Relaxed structures: P63mc BeO(11-20) on R-3m YOF(0001)

3 cells of BeO(11-20) on 5 of YOF(0001), with [1-101] along [10-10]; the film is strained by +4.7% and −2.8% in the plane and +0.1% along its normal. The learned potential PET-MAD placed the film on the substrate, for up to three pairs of terminations. DFT then relaxed up to 6 Å on each side of the interface, with the rest of the substrate held and the rest of the film rigid, and the same atoms of each slab alone.

The interface (72 Be, 30 F, 102 O and 30 Y atoms), relaxed in r2SCAN+rVV10:
234
Lattice="0 6.5576 0 -9.4651 -3.2788 0 0 0 48" pbc="T T F"
F -7.569 -2.182 7.093
F -9.463 1.097 7.093
F -5.676 1.097 7.093
F -1.891 1.097 7.093
F -3.784 4.375 7.093
Y -5.679 -1.093 8.156
Y -7.572 2.186 8.156
Y -3.786 2.186 8.156
Y 0 2.185 8.156
Y -1.893 5.464 8.156
O -9.464 -3.279 8.727
O -7.571 0 8.727
O -3.784 0 8.727
O -5.678 3.279 8.727
O -1.891 3.279 8.727
O -5.679 -1.092 10.412
O -7.572 2.186 10.412
O -3.786 2.186 10.412
O 0.001 2.186 10.412
O -1.893 5.465 10.412
Y -7.573 0.001 10.975
Y -3.787 0 10.975
Y -0.001 0 10.975
Y -5.68 3.279 10.975
Y -1.894 3.279 10.975
F -7.572 -2.186 12.034
F -5.679 1.093 12.034
F -1.893 1.093 12.034
F -3.786 4.372 12.034
F 0 4.372 12.034
F -7.572 0 13.39
F -3.786 0 13.39
F 0 0 13.39
F -5.679 3.279 13.39
F -1.893 3.279 13.39
Y -7.572 -2.186 14.436
Y -5.679 1.093 14.436
Y -1.893 1.093 14.436
Y -3.786 4.372 14.436
Y 0 4.372 14.436
O -5.679 -1.093 14.992
O -7.572 2.186 14.992
O -3.786 2.186 14.992
O 0 2.186 14.992
O -1.893 5.465 14.992
O -7.572 -2.186 16.709
O -5.679 1.093 16.709
O -1.893 1.093 16.709
O -3.786 4.372 16.709
O 0 4.372 16.709
Y -5.679 -1.093 17.265
Y -7.572 2.186 17.265
Y -3.786 2.186 17.265
Y 0 2.186 17.265
Y -1.893 5.465 17.265
F -7.572 0 18.311
F -3.786 0 18.311
F 0 0 18.311
F -5.679 3.279 18.311
F -1.893 3.279 18.311
F -5.683 -1.086 19.675
F -7.573 2.197 19.674
F -3.78 2.183 19.69
F -0.002 2.178 19.683
F -1.892 5.451 19.661
Y -7.572 0 20.74
Y -3.8 0.017 20.737
Y -9.44 3.275 20.749
Y -5.693 3.289 20.73
Y -1.888 3.26 20.69
O -7.562 -2.172 21.307
O -1.877 1.022 21.303
O -5.707 1.107 21.291
O -3.784 4.398 21.272
O -0.004 4.381 21.275
O -1.889 3.221 22.868
O -7.622 0.021 23.021
O -3.881 0.05 23.036
O -5.64 3.309 22.988
O -9.342 3.254 23.082
Y -0.068 4.314 23.52
Y -3.765 4.362 23.488
Y -7.543 -2.204 23.639
Y -5.714 1.087 23.598
Y -1.89 1.062 23.584
F -1.927 5.465 24.113
F -0.251 2.246 24.697
F -3.393 2.46 24.738
F -5.956 -0.892 24.76
F -7.042 2.354 24.906
O -7.937 -2.009 26.13
O -2.277 0.649 26.139
O -4.962 1.224 26.148
Be -9.053 -0.853 26.197
O -8.602 0.681 26.177
Be -3.482 1.775 26.205
O -5.352 3.879 26.236
Be -6.418 -1.509 26.254
Be -6.004 2.455 26.255
O -1.703 4.511 26.297
Be -2.64 -0.825 26.454
Be -0.261 4.931 26.538
Be -8.103 3.553 27.445
O -3.793 -0.984 27.502
O -6.427 -0.45 27.496
Be -5.003 0.269 27.454
Be -7.596 0.794 27.463
Be -1.3 0.824 27.461
O -6.976 2.301 27.528
O -0.624 2.28 27.47
O -3.279 2.788 27.496
Be -1.839 3.473 27.507
Be -4.436 4.035 27.492
O -0.114 6.141 27.506
O -8.006 -2.084 28.84
Be -9.173 -0.856 28.845
O -2.207 0.647 28.842
O -8.528 0.656 28.846
O -4.864 1.185 28.847
Be -6.542 -1.394 28.853
Be -2.878 -0.853 28.883
Be -3.405 1.87 28.855
Be -6.034 2.434 28.859
O -5.361 3.932 28.867
O -1.698 4.458 28.875
Be -0.237 5.166 28.903
O -3.793 -0.984 30.203
O -6.437 -0.451 30.196
Be -4.98 0.248 30.192
Be -7.603 0.789 30.193
Be -1.294 0.793 30.194
O -6.949 2.294 30.201
O -0.633 2.29 30.19
O -3.277 2.819 30.196
Be -8.12 3.53 30.19
Be -1.818 3.514 30.205
Be -4.451 4.064 30.2
O -0.12 6.112 30.204
O -8.013 -2.093 31.541
Be -6.549 -1.397 31.542
Be -9.179 -0.851 31.541
Be -2.869 -0.851 31.541
O -8.523 0.654 31.541
O -2.213 0.654 31.541
O -4.858 1.186 31.541
Be -3.394 1.882 31.542
Be -6.024 2.428 31.541
O -5.368 3.933 31.541
O -1.703 4.465 31.541
Be -0.239 5.161 31.542
O -3.791 -0.985 32.887
O -6.436 -0.453 32.888
Be -4.971 0.242 32.888
Be -7.602 0.788 32.887
Be -1.291 0.788 32.887
O -6.946 2.294 32.887
O -0.636 2.294 32.887
O -3.281 2.825 32.888
Be -8.126 3.521 32.888
Be -1.816 3.521 32.888
Be -4.447 4.067 32.887
O -0.126 6.104 32.888
O -8.013 -2.093 34.233
Be -6.549 -1.397 34.234
Be -9.179 -0.851 34.233
Be -2.869 -0.851 34.233
O -8.523 0.654 34.233
O -2.213 0.654 34.233
O -4.858 1.186 34.233
Be -3.394 1.882 34.234
Be -6.024 2.428 34.233
O -5.368 3.933 34.233
O -1.703 4.465 34.233
Be -0.239 5.161 34.234
O -3.791 -0.985 35.579
O -6.436 -0.453 35.58
Be -4.971 0.242 35.58
Be -7.602 0.788 35.579
Be -1.291 0.788 35.579
O -6.946 2.294 35.579
O -0.636 2.294 35.579
O -3.281 2.825 35.58
Be -8.126 3.521 35.58
Be -1.816 3.521 35.58
Be -4.447 4.067 35.579
O -0.126 6.104 35.58
O -8.013 -2.093 36.926
Be -6.549 -1.397 36.926
Be -9.179 -0.851 36.925
Be -2.869 -0.851 36.925
O -8.523 0.654 36.925
O -2.213 0.654 36.925
O -4.858 1.186 36.926
Be -3.394 1.882 36.926
Be -6.024 2.428 36.925
O -5.368 3.933 36.925
O -1.703 4.465 36.926
Be -0.239 5.161 36.926
Be -4.972 0.236 38.247
Be -7.6 0.789 38.248
Be -1.29 0.789 38.248
Be -8.127 3.515 38.247
Be -1.817 3.515 38.247
Be -4.445 4.068 38.248
O -3.784 -0.985 38.263
O -6.436 -0.457 38.265
O -6.939 2.294 38.263
O -0.629 2.294 38.263
O -3.281 2.822 38.265
O -0.126 6.101 38.265
O -8.008 -2.098 39.626
Be -9.173 -0.842 39.65
Be -2.863 -0.842 39.65
O -8.53 0.654 39.62
O -2.22 0.654 39.62
O -4.853 1.18 39.626
Be -6.018 2.437 39.65
O -5.375 3.933 39.62
O -1.698 4.459 39.626
Be -6.565 -1.4 39.656
Be -3.41 1.879 39.656
Be -0.255 5.158 39.656
Be -4.992 0.025 40.737
Be -7.401 0.816 40.734
Be -1.091 0.816 40.734
Be -8.147 3.304 40.737
Be -1.837 3.304 40.737
Be -4.246 4.095 40.734
O -3.848 -0.986 40.91
O -6.456 -0.383 40.914
O -7.003 2.293 40.91
O -0.693 2.293 40.91
O -3.301 2.896 40.914
O -0.146 6.175 40.914

The strained slab of P63mc BeO(11-20) alone (72 Be and 72 O atoms), relaxed in r2SCAN+rVV10:
144
Lattice="0 6.5576 0 -9.4651 -3.2788 0 0 0 28" pbc="T T F"
O -8.031 -2.019 6.638
O -8.579 0.655 6.642
O -2.269 0.655 6.642
O -4.876 1.259 6.638
O -5.424 3.934 6.642
O -1.721 4.538 6.638
Be -6.568 -1.613 6.811
Be -8.978 -0.822 6.813
Be -2.668 -0.822 6.813
Be -3.413 1.665 6.811
Be -5.823 2.457 6.813
Be -0.258 4.944 6.811
O -3.795 -0.983 7.932
O -6.43 -0.458 7.926
Be -4.99 0.244 7.892
Be -7.597 0.801 7.898
Be -1.287 0.801 7.898
O -6.95 2.296 7.932
O -0.64 2.296 7.932
O -3.275 2.821 7.926
Be -8.146 3.523 7.892
Be -1.835 3.523 7.892
Be -4.442 4.08 7.898
O -0.12 6.099 7.926
O -8.013 -2.095 9.293
Be -6.55 -1.399 9.307
Be -9.182 -0.848 9.306
Be -2.872 -0.848 9.306
O -8.517 0.654 9.294
O -2.207 0.654 9.294
O -4.858 1.184 9.293
Be -3.395 1.88 9.307
Be -6.027 2.43 9.307
O -5.362 3.933 9.294
O -1.703 4.463 9.293
Be -0.24 5.159 9.307
O -3.791 -0.985 10.637
O -6.433 -0.453 10.636
Be -4.973 0.245 10.632
Be -7.604 0.789 10.633
Be -1.293 0.789 10.633
O -6.946 2.294 10.637
O -0.636 2.294 10.637
O -3.278 2.826 10.636
Be -8.129 3.524 10.632
Be -1.818 3.523 10.632
Be -4.448 4.068 10.633
O -0.123 6.105 10.636
O -8.013 -2.092 11.978
Be -6.548 -1.397 11.979
Be -9.178 -0.851 11.978
Be -2.868 -0.851 11.978
O -8.523 0.655 11.978
O -2.212 0.655 11.978
O -4.858 1.186 11.978
Be -3.393 1.882 11.979
Be -6.023 2.428 11.978
O -5.368 3.934 11.978
O -1.703 4.465 11.978
Be -0.238 5.161 11.979
O -3.79 -0.985 13.324
O -6.435 -0.453 13.325
Be -4.971 0.243 13.325
Be -7.601 0.788 13.324
Be -1.291 0.788 13.324
O -6.945 2.294 13.324
O -0.635 2.294 13.324
O -3.28 2.826 13.325
Be -8.126 3.522 13.325
Be -1.816 3.522 13.325
Be -4.446 4.067 13.324
O -0.125 6.104 13.325
O -8.013 -2.092 14.671
Be -6.548 -1.397 14.671
Be -9.178 -0.851 14.67
Be -2.868 -0.851 14.67
O -8.523 0.655 14.67
O -2.212 0.655 14.67
O -4.858 1.186 14.671
Be -3.393 1.882 14.671
Be -6.023 2.428 14.67
O -5.368 3.934 14.67
O -1.703 4.465 14.671
Be -0.238 5.161 14.671
O -3.79 -0.985 16.016
O -6.435 -0.453 16.017
Be -4.971 0.243 16.017
Be -7.601 0.788 16.017
Be -1.291 0.788 16.017
O -6.945 2.294 16.016
O -0.635 2.294 16.016
O -3.28 2.826 16.017
Be -8.126 3.522 16.017
Be -1.816 3.522 16.017
Be -4.446 4.067 16.017
O -0.125 6.104 16.017
O -8.013 -2.092 17.363
Be -6.548 -1.397 17.363
Be -9.178 -0.851 17.362
Be -2.868 -0.851 17.362
O -8.523 0.655 17.362
O -2.212 0.655 17.362
O -4.858 1.186 17.363
Be -3.393 1.882 17.363
Be -6.023 2.428 17.362
O -5.368 3.934 17.362
O -1.703 4.465 17.363
Be -0.238 5.161 17.363
O -3.784 -0.985 18.7
O -6.436 -0.456 18.702
Be -4.971 0.237 18.684
Be -7.6 0.79 18.685
Be -1.29 0.79 18.685
O -6.939 2.294 18.7
O -0.629 2.294 18.7
O -3.281 2.822 18.702
Be -8.126 3.515 18.684
Be -1.816 3.515 18.684
Be -4.445 4.068 18.685
O -0.126 6.101 18.702
O -8.007 -2.098 20.063
Be -6.565 -1.4 20.093
Be -9.172 -0.842 20.087
Be -2.862 -0.842 20.087
O -8.529 0.654 20.057
O -2.219 0.654 20.057
O -4.852 1.181 20.063
Be -3.41 1.879 20.093
Be -6.017 2.437 20.087
O -5.374 3.933 20.057
O -1.697 4.46 20.063
Be -0.255 5.158 20.093
Be -4.991 0.026 21.174
Be -7.4 0.816 21.171
Be -1.09 0.816 21.171
Be -8.146 3.304 21.174
Be -1.836 3.304 21.174
Be -4.245 4.095 21.171
O -3.847 -0.985 21.347
O -7.002 2.294 21.347
O -0.692 2.293 21.347
O -6.455 -0.383 21.351
O -3.3 2.896 21.351
O -0.145 6.175 21.351
